Relaxed structures from a DFT study of an adlayer of Cp on Si-terminated tetragonal WSi2(112)

They can include metastable forms and reference structures, such as a clean host or a free molecule. Learned potentials proposed many of the starting structures, and made any amorphous part.

A slab (C35H35Si60W24), relaxed in rev-vdW-DF2 with the first 48 atoms held:
154
Lattice="12.8777 0 0 -3.2607 9.6582 0 0 0 27.5" pbc="T T F"
Si 3.079 3.092 6
Si 9.518 3.092 6
Si -0.154 6.311 6
Si 6.285 6.311 6
Si 3.051 9.531 6
Si 9.49 9.531 6
Si 5.51 2.3 6.67
Si 11.949 2.3 6.67
Si 2.276 5.519 6.67
Si 8.715 5.519 6.67
Si -0.957 8.739 6.67
Si 5.482 8.739 6.67
W 1.479 1.485 7.322
W 7.918 1.485 7.322
W 4.685 4.705 7.322
W 11.124 4.705 7.322
W 1.451 7.924 7.322
W 7.89 7.924 7.322
Si 3.887 0.671 7.973
Si 10.326 0.671 7.973
Si 0.654 3.89 7.973
Si 7.093 3.89 7.973
Si 3.86 7.109 7.973
Si 10.299 7.109 7.973
Si 3.085 3.098 8.643
Si 9.524 3.098 8.643
Si -0.148 6.317 8.643
Si 6.29 6.317 8.643
Si 3.057 9.537 8.643
Si 9.496 9.537 8.643
W 5.493 2.283 9.294
W 11.932 2.283 9.294
W 2.26 5.503 9.294
W 8.699 5.503 9.294
W -0.973 8.722 9.294
W 5.465 8.722 9.294
Si 1.462 1.468 9.946
Si 7.901 1.468 9.946
Si 4.668 4.688 9.946
Si 11.107 4.688 9.946
Si 1.435 7.907 9.946
Si 7.874 7.907 9.946
Si 3.893 0.676 10.616
Si 10.332 0.676 10.616
Si 0.66 3.896 10.616
Si 7.099 3.896 10.616
Si 3.866 7.115 10.616
Si 10.304 7.115 10.616
W 9.53 3.092 11.249
W -0.156 6.317 11.249
W 6.29 6.315 11.249
W 9.496 9.536 11.245
W 3.08 3.088 11.263
W 3.054 9.546 11.276
Si 11.946 2.302 11.88
Si 2.264 5.542 11.886
Si 8.705 5.522 11.898
Si -0.956 8.732 11.912
Si 5.481 8.742 11.906
Si 5.482 2.256 12.079
Si 7.916 1.526 12.65
Si 4.665 4.715 12.656
Si 1.468 1.461 12.784
Si 11.1 4.648 12.776
Si 1.419 7.873 12.813
Si 7.849 7.876 12.808
W 10.344 0.694 13.145
W 0.696 3.913 13.138
W 3.887 7.125 13.139
W 10.303 7.114 13.136
W 7.115 3.966 13.164
W 3.837 0.612 13.26
Si 3.105 3.071 13.842
Si -0.215 6.282 13.824
Si 9.417 9.493 13.796
Si 9.446 2.967 13.864
Si 6.257 6.255 13.855
Si 3.01 9.431 13.853
Si -0.726 2.263 14.48
Si 9.109 5.29 14.542
Si 2.285 5.588 14.512
Si 5.77 8.548 14.574
Si -1.176 8.827 14.615
Si 5.383 3.279 14.961
C 6.629 0.647 15.557
C 4.296 0.713 15.669
H 7.654 1.001 15.695
C 5.512 1.621 15.819
H 1.636 7.072 15.937
H 3.386 1.131 16.101
H 9.03 8.236 16.054
H 4.515 5.246 16.196
H 1.245 0.569 16.344
H 2.565 3.374 16.263
H 11.459 3.524 16.326
H -0.397 5.38 16.281
C 1.78 6.041 16.334
C 1.526 9.141 16.306
C 2.885 9.102 16.291
C 11.903 2.502 16.366
H 9.995 1.352 16.492
H 7.512 3.351 16.451
C 9.008 5.071 16.471
C 6.121 8.467 16.538
H 7.155 8.872 16.451
C -1.79 9.14 16.494
C 4.657 4.221 16.572
H 6.567 6.24 16.643
H 3.507 8.276 16.604
H 8.351 5.941 16.688
H 0.876 8.379 16.728
C 9.8 8.442 16.795
H 5.594 1.863 16.905
C 3.42 3.477 16.926
C 0.467 5.63 16.891
C 10.936 1.573 16.975
C 8.35 3.824 16.952
H 1.024 3.163 17.241
C 6.204 7.12 17.165
C 0.162 2.517 17.327
C 10.161 5.228 17.413
H -2.018 6.053 17.377
H 8.481 0.678 17.538
C 2.626 6.225 17.538
H 3.664 6.535 17.533
C 5.459 9.282 17.609
C 5.459 4.116 17.812
C -1.075 9.082 17.807
H 6.426 4.572 17.971
H -0.135 9.58 18.023
C 8.959 3.402 18.091
C 9.764 8.081 18.103
C 11.42 1.131 18.167
C 3.534 2.936 18.172
C 0.53 5.648 18.25
C -0.163 1.739 18.395
C 10.077 4.276 18.381
C 5.738 7.173 18.443
H 8.942 7.566 18.599
H 2.791 2.314 18.67
H 8.67 2.542 18.695
C 4.803 3.341 18.727
C 1.871 6.015 18.651
C -1.872 8.482 18.73
C 5.276 8.519 18.716
H 10.927 0.433 18.841
H -0.284 5.417 18.934
H 5.679 6.34 19.142
H 10.754 4.154 19.226
H 0.45 1.585 19.282
H 5.173 3.076 19.718
H 2.221 6.101 19.68
H 4.839 8.855 19.656
H -1.626 8.343 19.784

A slab (C35H35Si60W24), relaxed in rev-vdW-DF2 with the first 48 atoms held:
154
Lattice="12.8777 0 0 -3.2607 9.6582 0 0 0 27.5" pbc="T T F"
Si 3.079 3.092 6
Si 9.518 3.092 6
Si -0.154 6.311 6
Si 6.285 6.311 6
Si 3.051 9.531 6
Si 9.49 9.531 6
Si 5.51 2.3 6.67
Si 11.949 2.3 6.67
Si 2.276 5.519 6.67
Si 8.715 5.519 6.67
Si -0.957 8.739 6.67
Si 5.482 8.739 6.67
W 1.479 1.485 7.322
W 7.918 1.485 7.322
W 4.685 4.705 7.322
W 11.124 4.705 7.322
W 1.451 7.924 7.322
W 7.89 7.924 7.322
Si 3.887 0.671 7.973
Si 10.326 0.671 7.973
Si 0.654 3.89 7.973
Si 7.093 3.89 7.973
Si 3.86 7.109 7.973
Si 10.299 7.109 7.973
Si 3.085 3.098 8.643
Si 9.524 3.098 8.643
Si -0.148 6.317 8.643
Si 6.29 6.317 8.643
Si 3.057 9.537 8.643
Si 9.496 9.537 8.643
W 5.493 2.283 9.294
W 11.932 2.283 9.294
W 2.26 5.503 9.294
W 8.699 5.503 9.294
W -0.973 8.722 9.294
W 5.465 8.722 9.294
Si 1.462 1.468 9.946
Si 7.901 1.468 9.946
Si 4.668 4.688 9.946
Si 11.107 4.688 9.946
Si 1.435 7.907 9.946
Si 7.874 7.907 9.946
Si 3.893 0.676 10.616
Si 10.332 0.676 10.616
Si 0.66 3.896 10.616
Si 7.099 3.896 10.616
Si 3.866 7.115 10.616
Si 10.304 7.115 10.616
W 9.519 3.091 11.245
W 6.283 6.313 11.25
W 3.065 3.098 11.325
W -0.137 6.307 11.275
W 3.051 9.537 11.272
W 9.502 9.537 11.255
Si 5.469 2.336 11.923
Si 11.937 2.28 11.915
Si 8.729 5.516 11.86
Si -0.939 8.72 11.903
Si 5.482 8.742 11.914
Si 2.253 5.48 12.134
Si 1.499 7.876 12.494
Si 7.974 1.517 12.676
Si 7.884 7.881 12.704
Si 1.485 1.481 12.754
Si 4.632 4.713 12.809
Si 11.061 4.665 12.756
W 10.346 0.671 13.132
W 7.143 3.942 13.138
W 10.325 7.124 13.122
W 3.9 0.602 13.219
W 0.585 3.852 13.238
W 3.938 7.214 13.204
Si 6.318 0.093 13.761
Si 9.482 3.046 13.838
Si 6.292 6.222 13.811
Si 9.396 9.528 13.815
Si -0.229 6.264 13.862
Si 3.154 3.024 13.98
Si 8.815 5.598 14.466
Si -1.27 9.011 14.512
Si 5.892 2.301 14.583
Si 11.808 2.353 14.641
Si 6.032 8.494 14.587
C 2.997 8.37 15.128
C 1.466 8.633 15.086
C 3.265 6.899 15.24
C 0.862 7.198 15.193
Si 1.562 4.505 15.411
C 1.982 6.313 15.736
H 4.104 6.636 15.889
H 3.54 8.955 15.885
H 0.091 7.238 15.976
H 1.195 9.224 15.975
H 1.768 1.774 16.078
H 11.12 0.708 16.176
H 9.636 4.365 16.237
H 9.048 2.305 16.32
C 9.078 5.33 16.342
H 4.59 1.549 16.381
H 6.124 6.846 16.384
C 11.272 1.763 16.487
C 5.477 2.217 16.47
C 6.087 7.95 16.515
C -1.431 9.218 16.481
H 4.343 4.184 16.627
H 8.338 8.207 16.644
H -2.511 8.985 16.564
C 2.12 0.989 16.74
H -1.994 6.619 16.676
H 1.986 6.41 16.841
C 9.948 2.289 16.937
H 7.111 4.437 16.99
H -1.019 4.497 17.019
C 5.003 3.469 17.116
C 9.962 6.238 17.098
C 7.373 8.369 17.123
H 1.096 2.944 17.325
C 1.205 4.031 17.259
C 7.949 5.07 17.251
H 6.947 0.692 17.363
C 6.39 1.619 17.483
C -0.098 4.685 17.567
H 4.03 7.993 17.56
C 5.084 8.259 17.587
C -0.691 8.525 17.577
C 12.07 1.753 17.736
C 2.906 1.112 17.846
H 0.186 1.325 17.829
H -0.697 7.459 17.769
H 3.28 2.037 18.277
C 10.006 2.579 18.268
C 2.102 4.532 18.338
C 9.445 6.42 18.342
C 5.501 3.53 18.382
C 8.184 5.701 18.434
C 7.155 8.832 18.383
C -0.08 9.447 18.368
H 3.143 4.258 18.451
C 6.364 2.388 18.607
C 0.029 5.43 18.701
C 5.738 8.765 18.667
C 11.323 2.243 18.761
H 9.184 2.972 18.863
H 5.322 4.329 19.103
H 9.872 7.037 19.135
H 7.916 9.167 19.082
C 1.393 5.34 19.175
H -0.781 5.951 19.209
H 7.532 5.697 19.308
H 0.515 9.235 19.256
H 6.905 2.184 19.531
H 5.276 9.05 19.613
H 11.65 2.341 19.797
H 1.782 5.833 20.067

A slab (C35H35Si60W24), relaxed in rev-vdW-DF2 with the first 48 atoms held:
154
Lattice="12.8777 0 0 -3.2607 9.6582 0 0 0 27.5" pbc="T T F"
Si 3.079 3.092 6
Si 9.518 3.092 6
Si -0.154 6.311 6
Si 6.285 6.311 6
Si 3.051 9.531 6
Si 9.49 9.531 6
Si 5.51 2.3 6.67
Si 11.949 2.3 6.67
Si 2.276 5.519 6.67
Si 8.715 5.519 6.67
Si -0.957 8.739 6.67
Si 5.482 8.739 6.67
W 1.479 1.485 7.322
W 7.918 1.485 7.322
W 4.685 4.705 7.322
W 11.124 4.705 7.322
W 1.451 7.924 7.322
W 7.89 7.924 7.322
Si 3.887 0.671 7.973
Si 10.326 0.671 7.973
Si 0.654 3.89 7.973
Si 7.093 3.89 7.973
Si 3.86 7.109 7.973
Si 10.299 7.109 7.973
Si 3.085 3.098 8.643
Si 9.524 3.098 8.643
Si -0.148 6.317 8.643
Si 6.29 6.317 8.643
Si 3.057 9.537 8.643
Si 9.496 9.537 8.643
W 5.493 2.283 9.294
W 11.932 2.283 9.294
W 2.26 5.503 9.294
W 8.699 5.503 9.294
W -0.973 8.722 9.294
W 5.465 8.722 9.294
Si 1.462 1.468 9.946
Si 7.901 1.468 9.946
Si 4.668 4.688 9.946
Si 11.107 4.688 9.946
Si 1.435 7.907 9.946
Si 7.874 7.907 9.946
Si 3.893 0.676 10.616
Si 10.332 0.676 10.616
Si 0.66 3.896 10.616
Si 7.099 3.896 10.616
Si 3.866 7.115 10.616
Si 10.304 7.115 10.616
W 9.531 3.092 11.248
W 6.291 6.316 11.249
W 9.497 9.536 11.245
W 3.081 3.089 11.264
W -0.155 6.318 11.251
W 3.055 9.546 11.275
Si 11.948 2.304 11.88
Si 2.265 5.543 11.886
Si 8.707 5.523 11.898
Si -0.955 8.733 11.912
Si 5.483 8.743 11.905
Si 5.484 2.257 12.08
Si 7.919 1.528 12.649
Si 4.668 4.716 12.655
Si 1.471 1.463 12.785
Si 11.102 4.649 12.776
Si 1.421 7.874 12.816
Si 7.851 7.878 12.808
W 10.347 0.696 13.144
W 0.699 3.915 13.139
W 3.89 7.128 13.138
W 10.306 7.116 13.135
W 7.119 3.969 13.164
W 3.839 0.614 13.26
Si 3.111 3.072 13.845
Si -0.212 6.281 13.828
Si 9.421 9.494 13.796
Si 9.449 2.968 13.865
Si 6.26 6.258 13.856
Si 3.012 9.434 13.851
Si -0.719 2.262 14.48
Si 9.118 5.291 14.539
Si 2.301 5.582 14.511
Si 5.775 8.554 14.572
Si -1.172 8.828 14.616
Si 5.399 3.288 14.964
C 6.638 0.657 15.55
C 4.305 0.72 15.667
H 7.663 1.011 15.683
C 5.521 1.629 15.817
H 1.652 7.072 15.929
H 3.395 1.137 16.104
H 9.031 8.258 16.062
H 4.545 5.263 16.19
H 1.262 0.576 16.346
H 2.601 3.384 16.281
H 11.488 3.531 16.326
H -0.357 5.364 16.309
C 1.812 6.044 16.332
C 1.538 9.146 16.301
C 2.897 9.111 16.284
C 11.926 2.507 16.367
H 7.159 8.911 16.443
H 10.01 1.375 16.515
H 7.551 3.353 16.478
C 9.036 5.083 16.468
C 6.131 8.494 16.536
C -1.78 9.145 16.495
C 4.69 4.241 16.572
H 3.522 8.285 16.593
H 8.377 5.951 16.685
H 6.604 6.276 16.654
H 0.89 8.381 16.719
C 9.805 8.458 16.8
H 5.605 1.868 16.903
C 3.458 3.495 16.939
C 0.509 5.627 16.908
C 10.956 1.59 16.988
C 8.39 3.837 16.967
H 1.058 3.157 17.224
C 6.232 7.153 17.172
C 0.192 2.519 17.32
H -1.986 6.084 17.345
C 10.198 5.256 17.397
H 8.473 0.702 17.529
C 2.67 6.248 17.525
H 3.706 6.562 17.507
C 5.463 9.309 17.605
C 5.501 4.144 17.807
C -1.061 9.081 17.806
H 6.467 4.608 17.957
H -0.117 9.571 18.02
C 9.012 3.431 18.106
C 9.771 8.096 18.108
C 11.444 1.152 18.18
C 3.584 2.959 18.187
C 0.587 5.662 18.266
C -0.133 1.752 18.396
C 10.127 4.314 18.376
C 5.771 7.209 18.452
C 1.928 6.045 18.648
H 8.946 7.587 18.607
H 2.848 2.335 18.692
H 8.735 2.574 18.719
C 4.855 3.372 18.73
C -1.86 8.487 18.732
C 5.294 8.551 18.717
H 10.948 0.463 18.863
H -0.219 5.433 18.961
H 10.812 4.204 19.216
H 5.724 6.38 19.155
H 0.484 1.598 19.28
H 5.234 3.115 19.72
H 2.29 6.146 19.672
H 4.858 8.889 19.657
H -1.612 8.345 19.784

A slab (C35H35Si60W24), relaxed in rev-vdW-DF2 with the first 48 atoms held:
154
Lattice="12.8777 0 0 -3.2607 9.6582 0 0 0 27.5" pbc="T T F"
Si 3.079 3.092 6
Si 9.518 3.092 6
Si -0.154 6.311 6
Si 6.285 6.311 6
Si 3.051 9.531 6
Si 9.49 9.531 6
Si 5.51 2.3 6.67
Si 11.949 2.3 6.67
Si 2.276 5.519 6.67
Si 8.715 5.519 6.67
Si -0.957 8.739 6.67
Si 5.482 8.739 6.67
W 1.479 1.485 7.322
W 7.918 1.485 7.322
W 4.685 4.705 7.322
W 11.124 4.705 7.322
W 1.451 7.924 7.322
W 7.89 7.924 7.322
Si 3.887 0.671 7.973
Si 10.326 0.671 7.973
Si 0.654 3.89 7.973
Si 7.093 3.89 7.973
Si 3.86 7.109 7.973
Si 10.299 7.109 7.973
Si 3.085 3.098 8.643
Si 9.524 3.098 8.643
Si -0.148 6.317 8.643
Si 6.29 6.317 8.643
Si 3.057 9.537 8.643
Si 9.496 9.537 8.643
W 5.493 2.283 9.294
W 11.932 2.283 9.294
W 2.26 5.503 9.294
W 8.699 5.503 9.294
W -0.973 8.722 9.294
W 5.465 8.722 9.294
Si 1.462 1.468 9.946
Si 7.901 1.468 9.946
Si 4.668 4.688 9.946
Si 11.107 4.688 9.946
Si 1.435 7.907 9.946
Si 7.874 7.907 9.946
Si 3.893 0.676 10.616
Si 10.332 0.676 10.616
Si 0.66 3.896 10.616
Si 7.099 3.896 10.616
Si 3.866 7.115 10.616
Si 10.304 7.115 10.616
W 6.283 6.312 11.245
W 9.503 9.537 11.249
W 3.068 3.099 11.327
W 9.519 3.097 11.252
W -0.138 6.306 11.268
W 3.052 9.531 11.257
Si 5.471 2.333 11.922
Si 11.95 2.285 11.911
Si 8.72 5.518 11.884
Si -0.942 8.714 11.907
Si 5.489 8.745 11.904
Si 2.256 5.481 12.145
Si 1.498 7.869 12.49
Si 7.974 1.518 12.678
Si 11.071 4.669 12.74
Si 7.884 7.879 12.714
Si 1.486 1.479 12.773
Si 4.64 4.718 12.802
W 10.35 0.691 13.118
W 7.131 3.928 13.144
W 10.319 7.117 13.132
W 3.908 0.595 13.218
W 3.957 7.219 13.202
W 0.59 3.856 13.256
Si 6.328 0.048 13.726
Si 9.476 3.065 13.85
Si 6.306 6.218 13.806
Si 9.39 9.533 13.802
Si -0.226 6.255 13.855
Si 3.175 3.011 13.969
Si 6.067 8.52 14.546
Si -1.29 8.99 14.506
Si 5.944 2.204 14.573
Si 11.781 2.409 14.623
Si 8.903 5.525 14.565
C 0.884 7.196 15.149
C 3.02 8.376 15.127
C 1.482 8.633 15.055
C 3.293 6.914 15.245
Si 1.721 4.478 15.419
C 1.997 6.319 15.698
H 4.112 6.653 15.922
H 0.115 7.237 15.938
H 3.568 8.984 15.865
H 1.175 9.236 15.921
H 11.463 0.749 16.245
H 1.843 1.705 16.183
H 9.056 1.778 16.298
H 6.143 6.878 16.296
H 8.511 8.06 16.344
H 4.517 2.219 16.433
H 8.774 4.045 16.426
H -1.545 4.819 16.358
C 6.242 7.972 16.446
C 11.346 1.836 16.46
C 5.624 2.171 16.498
C 9.069 5.116 16.476
H -2.579 8.978 16.526
C -1.487 9.142 16.466
H 6.132 4.367 16.686
C 2.148 0.872 16.811
H 1.975 6.44 16.795
C 9.929 1.994 16.916
C 7.614 8.292 16.92
C 10.483 5.164 16.95
C 6.166 3.387 17.155
C 1.943 4.032 17.328
H 5.663 0.044 17.36
C 5.979 1.078 17.45
H 1.891 2.953 17.466
H 4.201 4.304 17.516
C -0.805 8.332 17.512
C 8.301 5.669 17.629
H -0.926 7.261 17.616
H 4.298 8.211 17.642
C 5.373 8.365 17.596
C 12.132 2.102 17.687
H 7.222 5.774 17.671
H 0.326 1.98 17.763
C 2.94 0.876 17.92
C 3.214 4.599 17.851
H -0.152 4.499 18.046
C 0.902 4.726 18.131
C 9.927 2.291 18.244
C 10.498 5.596 18.24
C 7.548 8.795 18.182
H 3.383 1.741 18.412
C 6.707 3.053 18.355
C -0.14 9.162 18.36
C 6.581 1.62 18.541
C 6.163 8.831 18.6
C 11.287 2.355 18.722
C 9.15 5.904 18.661
C 2.938 5.505 18.833
H 8.395 9.096 18.796
H 9.047 2.434 18.863
H -1.514 5.678 18.893
C 1.501 5.583 19.007
H 7.176 3.74 19.057
H 0.432 8.861 19.237
H 6.911 1.071 19.422
H 3.677 6.073 19.399
H 8.87 6.279 19.646
H 5.82 9.175 19.576
H 0.991 6.218 19.733
H 11.583 2.558 19.752

A slab (C40H40Si60W24), relaxed in rev-vdW-DF2 with the first 48 atoms held:
164
Lattice="12.8777 0 0 -3.2607 9.6582 0 0 0 27.5" pbc="T T F"
Si 3.079 3.092 6
Si 9.518 3.092 6
Si -0.154 6.311 6
Si 6.285 6.311 6
Si 3.051 9.531 6
Si 9.49 9.531 6
Si 5.51 2.3 6.67
Si 11.949 2.3 6.67
Si 2.276 5.519 6.67
Si 8.715 5.519 6.67
Si -0.957 8.739 6.67
Si 5.482 8.739 6.67
W 1.479 1.485 7.322
W 7.918 1.485 7.322
W 4.685 4.705 7.322
W 11.124 4.705 7.322
W 1.451 7.924 7.322
W 7.89 7.924 7.322
Si 3.887 0.671 7.973
Si 10.326 0.671 7.973
Si 0.654 3.89 7.973
Si 7.093 3.89 7.973
Si 3.86 7.109 7.973
Si 10.299 7.109 7.973
Si 3.085 3.098 8.643
Si 9.524 3.098 8.643
Si -0.148 6.317 8.643
Si 6.29 6.317 8.643
Si 3.057 9.537 8.643
Si 9.496 9.537 8.643
W 5.493 2.283 9.294
W 11.932 2.283 9.294
W 2.26 5.503 9.294
W 8.699 5.503 9.294
W -0.973 8.722 9.294
W 5.465 8.722 9.294
Si 1.462 1.468 9.946
Si 7.901 1.468 9.946
Si 4.668 4.688 9.946
Si 11.107 4.688 9.946
Si 1.435 7.907 9.946
Si 7.874 7.907 9.946
Si 3.893 0.676 10.616
Si 10.332 0.676 10.616
Si 0.66 3.896 10.616
Si 7.099 3.896 10.616
Si 3.866 7.115 10.616
Si 10.304 7.115 10.616
W -0.153 6.318 11.236
W 3.043 9.535 11.247
W 3.086 3.097 11.263
W 9.51 3.096 11.305
W 6.291 6.317 11.294
W 9.498 9.535 11.27
Si 11.966 2.316 11.898
Si 2.274 5.53 11.914
Si -0.943 8.734 11.889
Si 5.453 8.761 11.893
Si 5.475 2.295 12.012
Si 8.714 5.474 11.992
Si 4.644 4.727 12.639
Si 7.88 7.943 12.575
Si 1.474 1.484 12.717
Si 7.88 1.489 12.767
Si 11.094 4.696 12.8
Si 1.431 7.883 12.766
W 10.365 0.659 13.135
W 0.689 3.92 13.139
W 10.314 7.174 13.147
W 3.861 0.624 13.185
W 7.03 3.923 13.206
W 3.902 7.151 13.188
Si 3.023 3.075 13.833
Si -0.246 6.312 13.779
Si 3.142 9.537 13.794
Si 9.416 9.576 13.826
Si 9.7 2.927 13.879
Si 6.283 6.281 13.871
Si 5.712 8.671 14.523
Si -1.232 8.97 14.55
Si -0.772 2.334 14.604
Si 2.001 6.004 14.655
Si 8.538 6.652 14.759
H 3.989 0.053 15.002
Si 5.133 3.447 14.968
H 7.592 4.161 15.062
C 5.092 0.531 15.307
C 8.523 3.454 15.281
H 7.281 1.658 15.736
H 4.779 5.646 15.836
H 10.054 5.027 15.901
C 4.861 1.829 16.056
C 7.958 2.398 16.138
H 1.672 3.179 16.096
H -0.718 5.504 16.1
H 0.932 7.547 16.086
H 2.836 8.345 16.058
H 2.134 0.977 16.15
H 3.778 2.02 16.162
C 9.365 4.251 16.216
H -0.894 3.764 16.348
C 2.485 9.348 16.273
H 4.754 9.636 16.261
C 4.88 4.706 16.426
H 8.613 8.216 16.418
C 5.553 8.87 16.431
C -1.371 9.579 16.411
C -0.504 2.74 16.529
C 1.24 6.56 16.484
H 12.544 0.346 16.568
C 8.707 7.121 16.609
H -1.895 7.07 16.697
H 10.429 0.745 16.765
C 0.023 5.8 16.838
C 0.944 2.898 16.852
H 7.078 4.794 16.977
H 2.704 4.522 17.06
C -2.699 9.652 17.066
C 10.047 6.868 17.202
H 4.275 7.145 17.184
C 6.538 9.648 17.218
C 6.056 4.699 17.315
C 5.387 1.62 17.403
C 8.344 2.603 17.427
C 3.743 4.535 17.356
C 4.942 7.96 17.432
C 5.925 0.365 17.499
C 9.219 3.743 17.472
H 0.591 9.01 17.468
C -0.471 9.178 17.536
H 6.715 6.888 17.619
C 7.781 6.821 17.712
C 1.886 6.766 17.814
C 11.787 2.381 17.856
H 10.742 2.188 18.043
H 2.766 7.357 18.009
H 5.281 2.338 18.207
C 1.147 2.735 18.184
C -0.024 5.574 18.174
H 8.045 2.013 18.289
H 9.714 4.122 18.36
C -2.577 9.391 18.389
H 3.135 9.586 18.376
C 9.892 6.529 18.505
C 6.395 9.343 18.537
C 4.213 4.476 18.637
C 5.653 4.571 18.612
H 2.102 2.806 18.699
H -0.779 4.995 18.695
C 5.389 8.305 18.672
C -1.194 9.099 18.682
C -0.123 2.442 18.806
C 1.129 6.188 18.783
C 8.48 6.501 18.827
H 9.488 9.391 19.111
H 10.696 6.381 19.221
H 10.217 0.126 19.361
H 3.602 4.389 19.536
H 6.307 4.538 19.484
H 5.112 7.813 19.605
H -0.793 8.834 19.661
H 8.057 6.257 19.803
H -0.275 2.275 19.874
H 1.352 6.194 19.851

A slab (C40H40Si60W24), relaxed in rev-vdW-DF2 with the first 48 atoms held:
164
Lattice="12.8777 0 0 -3.2607 9.6582 0 0 0 27.5" pbc="T T F"
Si 3.079 3.092 6
Si 9.518 3.092 6
Si -0.154 6.311 6
Si 6.285 6.311 6
Si 3.051 9.531 6
Si 9.49 9.531 6
Si 5.51 2.3 6.67
Si 11.949 2.3 6.67
Si 2.276 5.519 6.67
Si 8.715 5.519 6.67
Si -0.957 8.739 6.67
Si 5.482 8.739 6.67
W 1.479 1.485 7.322
W 7.918 1.485 7.322
W 4.685 4.705 7.322
W 11.124 4.705 7.322
W 1.451 7.924 7.322
W 7.89 7.924 7.322
Si 3.887 0.671 7.973
Si 10.326 0.671 7.973
Si 0.654 3.89 7.973
Si 7.093 3.89 7.973
Si 3.86 7.109 7.973
Si 10.299 7.109 7.973
Si 3.085 3.098 8.643
Si 9.524 3.098 8.643
Si -0.148 6.317 8.643
Si 6.29 6.317 8.643
Si 3.057 9.537 8.643
Si 9.496 9.537 8.643
W 5.493 2.283 9.294
W 11.932 2.283 9.294
W 2.26 5.503 9.294
W 8.699 5.503 9.294
W -0.973 8.722 9.294
W 5.465 8.722 9.294
Si 1.462 1.468 9.946
Si 7.901 1.468 9.946
Si 4.668 4.688 9.946
Si 11.107 4.688 9.946
Si 1.435 7.907 9.946
Si 7.874 7.907 9.946
Si 3.893 0.676 10.616
Si 10.332 0.676 10.616
Si 0.66 3.896 10.616
Si 7.099 3.896 10.616
Si 3.866 7.115 10.616
Si 10.304 7.115 10.616
W 3.081 3.099 11.249
W -0.158 6.319 11.239
W 9.517 3.102 11.298
W 6.301 6.307 11.28
W 3.06 9.543 11.304
W 9.49 9.536 11.269
Si 11.965 2.31 11.905
Si 2.267 5.533 11.926
Si -0.944 8.739 11.905
Si 5.456 8.751 11.895
Si 5.469 2.286 12.029
Si 8.713 5.478 12
Si 7.879 7.934 12.569
Si 1.474 1.48 12.719
Si 7.891 1.496 12.718
Si 4.638 4.707 12.664
Si 11.103 4.718 12.747
Si 1.429 7.915 12.782
W 10.356 0.652 13.135
W 0.668 3.924 13.139
W 10.306 7.178 13.149
W 3.834 0.655 13.184
W 7.034 3.916 13.193
W 3.924 7.136 13.158
Si 9.683 2.911 13.835
Si 2.985 3.087 13.831
Si -0.257 6.317 13.791
Si 9.399 9.564 13.838
Si 6.294 6.257 13.859
Si 3.144 9.468 13.919
Si 5.749 8.601 14.503
Si -0.75 2.297 14.616
Si -1.237 9.062 14.587
Si 2.018 6.109 14.664
Si 8.538 6.66 14.787
Si 5.087 3.379 14.986
H 7.596 4.199 15.029
C 8.552 3.517 15.216
C 4.545 0.541 15.368
H 7.333 1.733 15.708
H 10.142 5.062 15.761
H 4.812 5.648 15.751
H 2.654 8.493 15.832
C 2.612 9.594 15.804
H 0.568 9.553 15.879
H 0.839 7.657 16.031
C 4.543 1.865 16.127
C 8.028 2.461 16.093
H 1.66 3.212 16.104
C 9.436 4.317 16.113
H -0.583 5.444 16.224
H 4.795 9.561 16.188
H 2.06 0.978 16.274
H -0.914 3.755 16.343
H 3.528 2.221 16.364
C 4.879 4.736 16.381
C 5.593 8.802 16.4
C -0.507 2.743 16.544
C 1.256 6.729 16.468
H 8.6 8.188 16.487
C -1.436 9.569 16.503
H 12.468 0.296 16.558
H -1.864 7.06 16.593
C 8.731 7.091 16.642
H 10.407 0.732 16.782
C 0.942 2.907 16.859
H 7.083 4.771 16.917
C 0.151 5.851 16.911
H 2.698 4.652 17.033
C 6.15 0.529 17.121
H 4.291 7.08 17.12
C -2.791 9.626 17.101
C 10.111 6.855 17.155
C 6.531 9.61 17.214
C 5.342 1.59 17.331
C 3.743 4.616 17.316
C 6.061 4.68 17.258
C 8.448 2.679 17.369
C 9.33 3.811 17.375
C 4.966 7.884 17.378
C 1.941 7.062 17.746
H 0.498 9.071 17.684
C -0.578 9.205 17.684
H 6.855 0.127 17.846
H 6.803 6.821 17.776
C 7.874 6.759 17.796
C 11.79 2.389 17.877
H 2.732 7.786 17.863
H 10.752 2.169 18.07
H 8.164 2.105 18.247
H 5.286 2.17 18.248
C 1.154 2.743 18.189
H 9.87 4.18 18.238
C 0.212 5.662 18.254
C -2.725 9.402 18.436
C 10.038 6.5 18.459
C 6.353 9.301 18.529
C 4.222 4.5 18.591
C 5.663 4.531 18.555
C 5.369 8.239 18.631
H 2.111 2.827 18.699
C -0.112 2.452 18.82
H -0.44 5.017 18.835
C 1.315 6.431 18.775
C -1.352 9.152 18.798
C 8.648 6.443 18.863
H -1.99 6.346 19.118
H 9.309 9.403 19.121
H 10.129 0.103 19.372
H 6.324 4.457 19.42
H 3.616 4.418 19.494
H 5.06 7.751 19.556
H 1.589 6.511 19.828
H -0.989 8.938 19.804
H -0.256 2.281 19.888
H 8.287 6.187 19.86
